Relaxed point defects in Mg4In2N (I41/amd)

Each is one defect in a periodic cell, named by the atoms that it adds and removes. Nearby atoms may have rearranged, and its site needn't be the most stable one. Unless it was free, the lattice is the bulk crystal's, which may come from another functional.

One interstitial H atom (HIn16Mg32N8), relaxed in r2SCAN with the lattice free:
57
Lattice="-2.1932 2.2022 13.1866 -6.5931 -2.2039 -13.1886 -2.1949 -6.5965 13.1846" pbc="T T T"
Mg -6.563 -3.288 -7.794
In -6.58 -1.105 -5.634
Mg -6.571 -3.296 -3.36
Mg -4.371 -1.099 -3.274
Mg -4.374 -3.292 -1.199
In -6.563 -5.498 -1.009
In -6.563 -1.097 -1.02
In -2.178 -1.096 -1.016
In -6.569 -3.29 0.966
Mg -8.764 -5.5 1.134
Mg -8.767 -1.098 1.152
Mg -4.37 -1.099 1.155
Mg -8.767 -7.695 3.211
Mg -8.757 -3.304 3.204
Mg -4.382 -3.304 3.206
N -8.755 -5.5 3.254
Mg -6.569 -5.504 3.286
N -8.785 -1.102 3.284
Mg -6.568 -1.097 3.326
N -4.351 -1.103 3.286
Mg -2.176 -1.07 3.304
Mg -8.719 -5.496 5.374
Mg -4.422 -5.496 5.375
H -2.177 -1.339 5.427
Mg -4.379 -1.084 5.394
In -6.571 -7.708 5.583
In -2.177 -3.42 5.561
In -6.572 -3.295 5.573
In -8.773 -3.282 7.557
In -4.367 -3.281 7.559
In -4.36 1.093 7.556
Mg -6.571 -5.489 7.738
Mg -6.571 -1.103 7.741
Mg -2.171 -1.084 7.765
Mg -8.764 -5.494 9.825
Mg -4.371 -5.491 9.827
Mg -4.369 -1.097 9.827
N -6.567 -5.495 9.856
Mg -6.569 -3.294 9.921
Mg -2.173 -3.291 9.936
N -6.569 -1.096 9.86
N -2.173 -1.093 9.88
Mg -2.175 1.107 9.942
Mg -6.569 -5.501 11.984
Mg -2.175 -5.496 12.003
Mg -2.173 -1.091 12.001
In -4.372 -3.29 12.173
In -8.764 -5.51 14.153
In -4.375 -5.496 14.151
In -4.373 -1.092 14.155
Mg -6.567 -3.298 14.323
Mg -6.565 -5.492 16.4
N -6.577 -3.298 16.443
Mg -4.37 -3.289 16.476
In -4.372 -5.374 18.752
Mg -4.366 -3.296 20.969
N -4.369 -3.289 23.073
